Relaxed structures from a DFT study of the aqueous equilibrium [Fe(H2O)6]³⁺ + C2H6O2 ⇌ [Fe(C2H6O2)(H2O)4]³⁺ + 2 H2O; ligand, in any protonation state: ethylene glycol

They can include metastable forms and fragments. Learned potentials proposed many of the starting structures.

A dissolved species (2 C, 1 Fe, 16 H and 7 O atoms, charge +3, sextet), relaxed in B3LYP-D4 in a continuum of water:
26
pbc="F F F"
Fe 0.987 0.291 0.374
O -2.199 -1.049 0.363
C -2.57 -0.4 -0.866
C -1.35 -0.207 -1.737
O -0.359 0.659 -1.116
H -3.285 -1.027 -1.423
H -3.045 0.57 -0.645
H -0.837 -1.157 -1.931
H -1.641 0.254 -2.69
O 0.532 -1.707 0.355
O 1.42 2.276 0.439
O 2.338 -0.039 1.865
O 2.465 -0.013 -0.994
O -0.535 0.538 1.705
H -2.987 -1.42 0.789
H -0.623 1.595 -1.186
H -0.434 -1.896 0.405
H 0.896 -2.24 -0.374
H 0.738 2.908 0.729
H 1.903 2.683 -0.303
H 2.596 0.703 2.441
H 2.225 -0.824 2.431
H 3.223 -0.577 -0.754
H 2.221 -0.226 -1.912
H -1.33 0.008 1.406
H -0.349 0.297 2.63

A dissolved species (2 C, 1 Fe, 18 H and 8 O atoms, charge +3, sextet), relaxed in B3LYP-D4 in a continuum of water:
29
pbc="F F F"
Fe -0.381 -0.156 -0.948
O -0.428 0.462 2.593
C 0.993 0.373 2.797
C 1.617 -0.45 1.692
O 1.38 0.102 0.378
H 1.209 -0.117 3.759
H 1.422 1.389 2.811
H 2.704 -0.505 1.855
H 1.212 -1.469 1.667
O -1.214 -1.111 0.634
O 0.69 1.008 -2.268
O -2.039 0.758 -1.918
O -1.407 -1.68 -2.052
O 1.064 -1.624 -1.474
O -0.854 1.649 0.167
H -0.869 0.754 3.406
H 1.734 1.007 0.324
H -2.109 -1.48 0.546
H -1.125 -0.67 1.523
H 1.662 0.998 -2.212
H 0.417 1.933 -2.4
H -2.064 0.719 -2.891
H -2.162 1.69 -1.668
H -2.378 -1.632 -2.023
H -1.174 -2.594 -1.812
H 1.947 -1.36 -1.163
H 1.15 -1.851 -2.417
H -0.753 1.477 1.136
H -0.246 2.38 -0.041

A dissolved species (2 C, 1 Fe, 14 H and 6 O atoms, charge +3, sextet), relaxed in B3LYP-D4 in a continuum of water:
23
pbc="F F F"
Fe -0.346 -0.088 0.626
O 0.233 -1.059 -1.066
C 0.891 -0.268 -2.09
C 1.725 0.735 -1.327
O 0.89 1.307 -0.282
H 1.518 -0.926 -2.707
H 0.12 0.217 -2.707
H 2.096 1.536 -1.977
H 2.562 0.249 -0.808
O 1.234 -0.876 1.633
O -0.667 1.199 2.151
O -1.508 -1.6 1.273
O -2.007 0.639 -0.326
H -1.549 1.258 2.562
H 1.623 -1.717 1.334
H -2.044 0.561 -1.296
H -1.116 -2.43 1.602
H 0.411 2.093 -0.605
H -0.327 -1.767 -1.435
H 1.224 -0.885 2.607
H -2.348 -1.816 0.831
H -0.303 2.101 2.105
H -2.312 1.536 -0.098

A dissolved species (2 C, 1 Fe, 16 H and 7 O atoms, charge +3, sextet), relaxed in B3LYP-D4 in a continuum of water:
26
pbc="F F F"
Fe 0.35 -0.924 0.483
O -1.385 2.036 0.039
C -0.615 2.429 -1.11
C -0.117 1.203 -1.843
O 0.767 0.39 -1.022
H -1.243 3.005 -1.809
H 0.231 3.059 -0.791
H -0.941 0.544 -2.139
H 0.447 1.507 -2.736
O 2.343 -1.066 0.871
O -0.029 -2.24 1.99
O 0.463 -2.48 -0.819
O 0.224 0.684 1.742
O -1.656 -0.698 0.153
H 0.651 -2.379 2.673
H -1.938 0.248 0.095
H 2.815 -0.295 1.236
H 0.001 -3.315 -0.625
H -0.343 1.396 1.337
H -1.941 2.774 0.334
H 2.929 -1.487 0.217
H -2.041 -1.168 -0.608
H -0.118 0.509 2.636
H 0.383 -2.311 -1.775
H -0.893 -2.208 2.439
H 1.654 0.789 -0.968

A dissolved species (2 C, 1 Fe, 16 H and 7 O atoms, charge +3, sextet), relaxed in B3LYP-D4 in a continuum of water:
26
pbc="F F F"
Fe -0.708 -0.726 0.422
O 2.169 1.17 0.076
C 1.854 1.571 -1.269
C 0.354 1.628 -1.458
O -0.279 0.33 -1.275
H 2.254 2.578 -1.466
H 2.307 0.863 -1.983
H -0.119 2.297 -0.729
H 0.12 1.97 -2.475
O 1.248 -1.307 0.454
O -1.137 -1.814 2.093
O -1.191 -2.332 -0.73
O -0.159 0.866 1.586
O -2.638 -0.08 0.383
H -1.119 -2.786 2.044
H -2.857 0.74 -0.094
H 1.552 -1.768 1.256
H -1.969 -2.283 -1.315
H 0.72 1.245 1.347
H 3.085 1.41 0.285
H 1.835 -0.508 0.325
H -3.158 -0.092 1.206
H -0.788 1.605 1.659
H -0.485 -2.793 -1.217
H -0.73 -1.555 2.939
H -0.163 -0.228 -2.065

A dissolved species (2 C, 1 Fe, 14 H and 6 O atoms, charge +3, sextet), relaxed in B3LYP-D4 in a continuum of water:
23
pbc="F F F"
Fe 0.119 0.243 0.594
O 0.576 0.748 -1.369
C 0.544 -0.387 -2.279
C -0.623 -1.264 -1.887
O -0.519 -1.394 -0.444
H 1.501 -0.907 -2.144
H 0.452 -0.024 -3.31
H -0.548 -2.26 -2.344
H -1.591 -0.801 -2.128
O 1.941 -0.625 0.84
O -1.749 1.056 0.431
O 0.869 2.021 1.182
O -0.414 -0.457 2.4
H 0.046 1.49 -1.714
H -1.224 -1.95 -0.064
H 2.556 -0.253 1.497
H 2.002 -1.596 0.896
H -2.507 0.449 0.36
H -2.006 1.769 1.043
H 0.55 2.442 2
H 1.035 2.727 0.53
H -1.227 -0.196 2.868
H 0.217 -0.83 3.04

A dissolved species (2 C, 1 Fe, 16 H and 7 O atoms, charge +3, sextet), relaxed in B3LYP-D4 in a continuum of water:
26
pbc="F F F"
Fe -0.385 -0.782 0.497
O 2.031 1.74 -0.733
C 1.061 2.15 -1.708
C -0.334 1.928 -1.175
O -0.65 0.516 -1.038
H 1.176 3.226 -1.917
H 1.205 1.591 -2.648
H -0.459 2.36 -0.176
H -1.069 2.367 -1.863
O 1.588 -0.577 0.286
O -0.157 -2.147 2.009
O -0.448 -2.321 -0.844
O -0.436 0.713 1.877
O -2.423 -0.923 0.713
H 0.232 -3.015 1.8
H -2.997 -0.707 -0.043
H 2.173 -0.805 1.029
H -1.164 -2.977 -0.78
H -1.187 0.775 2.494
H 2.924 1.897 -1.08
H 1.88 0.316 -0.113
H -2.798 -1.707 1.151
H 0.373 0.943 2.368
H 0.374 -2.803 -1.046
H 0.235 -1.849 2.85
H -0.746 0.091 -1.91

A dissolved species (2 C, 1 Fe, 16 H and 7 O atoms, charge +3, sextet), relaxed in B3LYP-D4 in a continuum of water:
26
pbc="F F F"
Fe -0.647 -0.629 0.523
O 2.237 1.054 -0.332
C 1.708 1.564 -1.568
C 0.206 1.712 -1.464
O -0.456 0.441 -1.206
H 2.129 2.559 -1.781
H 1.973 0.882 -2.393
H -0.081 2.37 -0.635
H -0.196 2.111 -2.404
O 1.206 -1.405 0.132
O -0.833 -1.686 2.255
O -1.467 -2.153 -0.544
O 0.279 0.857 1.581
O -2.478 0.196 0.831
H -0.921 -2.655 2.206
H -2.982 0.539 0.071
H 1.612 -1.939 0.837
H -2.396 -2.407 -0.404
H 1.115 1.171 1.155
H 3.189 1.23 -0.282
H 1.841 -0.672 -0.094
H -3.108 -0.232 1.437
H -0.251 1.642 1.807
H -0.954 -2.965 -0.705
H -0.23 -1.484 2.992
H -0.492 -0.103 -2.014

A dissolved species with 12 outer waters (2 C, 1 Fe, 40 H and 19 O atoms, charge +3, sextet), relaxed in B3LYP-D4 in a continuum of water:
62
pbc="F F F"
Fe 0.407 -0.45 -0.15
O -1.261 2.607 -0.33
C -0.543 3.035 -1.492
C -0.081 1.835 -2.295
O 0.816 0.996 -1.55
H -1.193 3.651 -2.135
H 0.327 3.644 -1.19
H -0.932 1.214 -2.602
H 0.443 2.184 -3.197
O 2.428 -0.621 0.165
O -0.045 -1.823 1.247
O 0.475 -1.881 -1.546
O 0.359 1.127 1.24
O -1.578 -0.076 -0.378
H 0.53 -1.855 2.082
H -1.827 0.877 -0.401
H 2.798 0.213 0.572
H -0.287 -2.542 -1.631
H -0.208 1.834 0.833
H -1.768 3.369 0.055
H 2.953 -0.766 -0.681
H -2.267 -0.633 -0.844
H -0.06 0.882 2.122
H 0.817 -1.643 -2.449
H -0.979 -1.784 1.599
H 1.754 1.39 -1.555
O 1.259 -1.809 3.495
H 0.97 -0.929 3.794
H 2.216 -1.741 3.261
O -3.465 -1.626 -1.336
H -4.051 -1.625 -0.539
H -4.012 -1.338 -2.083
O -2.626 4.706 0.667
H -3.536 4.49 0.929
H -2.224 5.081 1.466
O 3.07 1.757 1.193
H 2.124 1.814 1.444
H 3.582 1.869 2.009
O -0.719 0.372 3.524
H -1.43 -0.257 3.26
H -1.153 1.058 4.054
O 1.632 -1.164 -3.853
H 1.295 -0.341 -4.244
H 1.674 -1.801 -4.585
O -1.532 -3.523 -1.76
H -2.312 -2.944 -1.587
H -1.542 -4.189 -1.055
O 3.746 -0.756 -2.117
H 3.094 -0.963 -2.828
H 4.499 -1.35 -2.249
O -4.748 -1.49 1.065
H -5.252 -0.669 1.189
H -5.363 -2.201 1.308
O 3.22 1.952 -1.607
H 3.668 1.111 -1.839
H 3.38 2.062 -0.647
O -2.385 -1.614 2.507
H -3.239 -1.535 2.018
H -2.511 -2.346 3.131
O 3.749 -1.935 2.379
H 3.386 -1.597 1.536
H 4.457 -1.315 2.609

A dissolved species with 12 outer waters (2 C, 1 Fe, 38 H and 18 O atoms, charge +3, sextet), relaxed in B3LYP-D4 in a continuum of water:
59
pbc="F F F"
Fe 0.277 -0.171 -0.165
O 1.056 -1.357 -1.687
C 1.823 -0.659 -2.684
C 2.575 0.416 -1.926
O 1.641 1.094 -1.065
H 2.515 -1.356 -3.179
H 1.14 -0.222 -3.428
H 3.036 1.139 -2.611
H 3.35 -0.028 -1.285
O 1.729 -0.909 1.037
O -0.187 1.151 1.244
O -0.96 -1.717 0.295
O -1.274 0.495 -1.308
H -0.933 0.876 1.882
H 1.974 -1.868 0.964
H -1.446 0.082 -2.207
H -0.714 -2.404 0.98
H 1.293 1.948 -1.522
H 0.424 -2.034 -2.069
H 1.694 -0.677 2.018
H -1.913 -1.462 0.415
H -0.262 2.136 1.086
H -1.469 1.474 -1.363
O -0.481 3.769 0.903
H 0.322 4.265 0.61
H -0.812 4.222 1.693
O -2.1 0.369 2.798
H -2.708 -0.005 2.128
H -1.71 -0.407 3.267
O -0.225 -3.539 2.063
H -0.684 -4.392 2.023
H 0.7 -3.705 1.761
O -1.714 -0.702 -3.617
H -1.53 -1.626 -3.339
H -2.647 -0.692 -3.881
O 1.725 4.991 -0.182
H 2.587 4.802 0.225
H 1.707 5.954 -0.305
O -0.847 -3.024 -2.384
H -0.712 -3.944 -2.662
H -1.214 -3.058 -1.482
O 0.914 3.253 -2.208
H 1.25 3.941 -1.589
H -0.063 3.296 -2.114
O 1.633 -0.37 3.602
H 1.506 0.581 3.748
H 0.78 -0.791 3.872
O -1.726 3.103 -1.407
H -2.585 3.48 -1.651
H -1.484 3.467 -0.522
O -0.726 -1.685 4.017
H -0.97 -2.068 4.873
H -0.572 -2.446 3.406
O -3.373 -0.6 0.471
H -4.216 -1.008 0.22
H -3.121 -0.019 -0.27
O 2.289 -3.554 0.97
H 2.352 -3.962 0.091
H 3.085 -3.843 1.446
